Relaxed structures: phosphorene on ZrSeS

In the stack, the two sheets are strained by up to about 3% to share a cell.

The stack (P48S15Se15Zr15), relaxed in r2SCAN+rVV10:
93
Lattice="9.8626 0 0 -3.4054 18.3359 0 0 0 22.4717" pbc="T T F"
Se 2.116 0.41 6.999
Se 8.464 1.632 6.998
Se 4.95 2.854 6.997
Se 1.434 4.077 6.998
Se 7.783 5.3 7
Se 4.268 6.521 6.998
Se 0.754 7.745 6.998
Se 7.101 8.966 6.998
Se 3.587 10.189 7
Se 0.072 11.41 6.998
Se 6.42 12.634 6.999
Se 2.906 13.857 6.999
Se -0.608 15.078 6.999
Se 5.739 16.3 6.997
Se 2.224 17.523 6.999
Zr 9.861 -0.001 8.622
Zr 6.349 1.224 8.619
Zr 2.834 2.446 8.617
Zr 9.179 3.665 8.618
Zr 5.666 4.889 8.619
Zr 2.152 6.113 8.618
Zr 8.499 7.336 8.619
Zr 4.984 8.556 8.62
Zr 1.473 9.778 8.619
Zr -2.043 11.004 8.618
Zr 4.303 12.227 8.618
Zr 0.789 13.445 8.62
Zr -2.723 14.67 8.619
Zr 3.625 15.893 8.617
Zr 0.107 17.113 8.617
S 4.234 0.814 10.007
S 0.716 2.037 10.009
S 7.066 3.256 10.012
S 3.552 4.478 10.007
S 0.038 5.703 10.006
S 6.386 6.925 10.01
S 2.871 8.147 10.011
S -0.647 9.371 10.009
S 5.705 10.59 10.006
S 2.193 11.816 10.008
S -1.326 13.037 10.011
S 5.023 14.261 10.01
S 1.508 15.48 10.005
S -2.007 16.707 10.009
S 4.343 17.923 10.01
P 0.305 0.581 13.384
P 3.589 0.579 13.392
P 6.877 0.584 13.388
P 8.52 2.049 13.383
P 1.948 2.05 13.387
P 5.231 2.051 13.383
P 0.274 5.162 13.392
P 3.561 5.167 13.397
P 6.848 5.168 13.384
P 1.915 6.631 13.386
P 5.2 6.634 13.389
P 8.492 6.634 13.384
P 0.248 9.749 13.392
P 6.82 9.748 13.384
P 3.533 9.753 13.385
P -1.401 11.215 13.384
P 1.885 11.217 13.397
P 5.173 11.222 13.39
P 0.216 14.334 13.386
P 3.5 14.334 13.384
P 6.791 14.335 13.384
P -1.428 15.799 13.392
P 1.858 15.805 13.394
P 5.145 15.802 13.382
P 1.933 2.877 15.473
P 5.22 2.878 15.47
P 8.509 2.878 15.47
P 0.287 4.342 15.477
P 3.574 4.34 15.479
P 6.862 4.341 15.471
P -1.384 7.458 15.472
P 1.903 7.459 15.472
P 5.191 7.459 15.474
P 0.257 8.922 15.475
P 3.545 8.921 15.47
P 6.832 8.923 15.471
P -1.413 12.046 15.47
P 1.875 12.046 15.478
P 5.162 12.045 15.475
P 0.229 13.508 15.473
P 3.516 13.509 15.472
P 6.803 13.51 15.472
P -1.442 16.628 15.476
P 1.844 16.626 15.479
P 5.131 16.627 15.471
P -3.089 18.09 15.471
P 0.199 18.089 15.477
P 3.485 18.09 15.474
